Relaxed structures from a DFT study of F on O's site in HfZrO4 (Pc); polar orthorhombic phase, Hf and Zr in alternate (001) planes, on the O site with 1 Hf and 2 Zr at a mean 2.11 Å

They can include metastable forms, forms that only their symmetry keeps from distorting, and reference structures, such as a clean host or a free molecule. Many lattices were held, and may come from another functional. Learned potentials proposed many of the starting structures, and made any amorphous part.

A supercell with the defect (1 F, 24 Hf, 95 O and 24 Zr atoms, net moment 1 μB), relaxed in HSE06:
144
Lattice="-5.2731 -10.1022 5.0861 -5.25 5.0511 -10.1482 5.2808 -5.0511 -10.1641" pbc="T T T"
Zr -0.129 -1.15 -17.759
O -1.407 -4.859 -16.506
O -1.383 0.167 -16.483
O -0.71 -2.221 -15.941
Hf -2.471 -6.174 -15.309
Hf 0.206 -3.875 -15.214
Hf -2.426 -1.187 -15.221
O -3.775 -5.204 -13.976
O -1.159 -4.963 -13.971
O -3.807 -0.185 -13.956
O -1.179 0.164 -13.962
O -4.517 -7.832 -13.529
F -1.945 -7.244 -13.424
O -4.544 -2.865 -13.422
O 0.715 -2.887 -13.408
O -1.9 -2.204 -13.435
Zr -5.407 -6.239 -12.686
Zr -2.764 -3.863 -12.676
Zr 2.514 -3.854 -12.684
Zr -0.129 -1.179 -12.682
Zr -2.773 1.185 -12.678
Zr -2.923 -9.034 -12.587
Zr -0.05 -6.199 -12.643
O -1.365 -9.944 -11.383
O -4.023 -5.245 -11.41
O 1.247 -5.216 -11.399
O -1.387 -4.875 -11.417
O 3.869 -4.874 -11.421
O -4.032 -0.179 -11.396
O -1.4 0.177 -11.41
O -3.98 -10.442 -11.3
O -3.365 -7.916 -10.854
O -5.982 -7.266 -10.891
O -0.73 -7.254 -10.911
O -3.341 -2.858 -10.873
O 1.923 -2.848 -10.871
O -5.972 -2.195 -10.866
O -0.713 -2.196 -10.87
O -3.343 2.201 -10.872
Hf 0.181 -8.935 -10.167
Hf -2.417 -11.3 -10.13
Hf -5.068 -8.944 -10.144
Hf -2.437 -6.228 -10.139
Hf 2.839 -6.22 -10.146
Hf -5.073 -3.879 -10.148
Hf 0.192 -3.853 -10.132
Hf -2.443 -1.172 -10.141
Hf -5.064 1.188 -10.124
O -1.178 -9.927 -8.877
O -3.817 -5.228 -8.886
O 1.445 -5.227 -8.888
O -6.446 -4.879 -8.888
O -1.187 -4.877 -8.893
O 4.061 -4.831 -8.899
O -3.819 -0.188 -8.871
O -6.45 0.179 -8.884
O -1.186 0.175 -8.888
O -3.81 -10.286 -8.845
O 0.713 -7.911 -8.367
O -1.916 -7.235 -8.357
O 3.354 -7.215 -8.366
O -1.908 -12.284 -8.332
O -4.556 -7.925 -8.344
O -7.184 -7.238 -8.35
O -4.56 -2.874 -8.341
O 0.712 -2.871 -8.346
O -7.185 -2.174 -8.338
O -1.919 -2.187 -8.35
O -4.553 2.166 -8.319
Zr -0.145 -11.291 -7.613
Zr -2.781 -8.916 -7.595
Zr 2.485 -8.892 -7.637
Zr -5.413 -6.244 -7.604
Zr -0.143 -6.232 -7.608
Zr -8.041 -3.871 -7.614
Zr -2.785 -3.865 -7.6
Zr 2.49 -3.863 -7.611
Zr -5.41 -1.188 -7.599
Zr -0.149 -1.18 -7.607
Zr -2.79 1.191 -7.588
O -4.04 -10.281 -6.31
O 1.233 -10.279 -6.344
O -1.399 -9.913 -6.328
O -9.299 -5.218 -6.331
O -4.041 -5.237 -6.33
O 1.231 -5.233 -6.334
O -6.67 -4.866 -6.337
O -1.408 -4.87 -6.334
O -4.054 -0.201 -6.31
O -1.404 0.16 -6.336
O -0.73 -12.299 -5.82
O -3.35 -7.901 -5.791
O 1.907 -7.901 -5.818
O -5.988 -7.253 -5.796
O -0.72 -7.243 -5.797
O -3.362 -2.856 -5.79
O 1.915 -2.859 -5.798
O -8.612 -2.836 -5.818
O -6.012 -2.192 -5.764
O -0.721 -2.207 -5.795
O -3.321 2.134 -5.744
Hf 0.187 -13.96 -5.085
Hf -2.447 -11.269 -5.065
Hf -5.082 -8.919 -5.054
Hf 0.182 -8.908 -5.069
Hf -7.71 -6.219 -5.06
Hf -2.453 -6.221 -5.066
Hf -5.099 -3.882 -5.069
Hf 0.188 -3.878 -5.071
Hf -2.446 -1.182 -5.068
O -3.824 -10.275 -3.8
O -1.184 -9.92 -3.812
O -9.151 -5.296 -3.815
O -3.833 -5.212 -3.809
O -6.48 -4.884 -3.819
O -1.194 -4.872 -3.812
O -3.799 -0.181 -3.782
O -1.182 0.174 -3.81
O -1.938 -12.268 -3.268
O -4.558 -7.913 -3.267
O -7.199 -7.235 -3.261
O -1.927 -7.226 -3.27
O -4.61 -2.858 -3.266
O 0.702 -2.875 -3.272
O -1.936 -2.182 -3.267
Zr -2.787 -8.91 -2.523
Zr -5.435 -6.223 -2.526
Zr -0.153 -6.229 -2.527
Zr -2.789 -3.866 -2.526
Zr -0.148 -1.186 -2.53
O -4.042 -10.289 -1.253
O -1.409 -9.915 -1.253
O -4.039 -5.233 -1.253
O -1.418 -4.862 -1.258
O -3.349 -7.91 -0.713
O -5.987 -7.277 -0.726
O -3.375 -2.83 -0.735
O -0.724 -2.196 -0.715
Hf -2.447 -11.285 0.002
Hf -5.083 -8.936 0.009
Hf -2.453 -6.225 0.007
O -3.828 -10.289 1.266
O -3.83 -5.219 1.264
O -4.564 -7.919 1.796
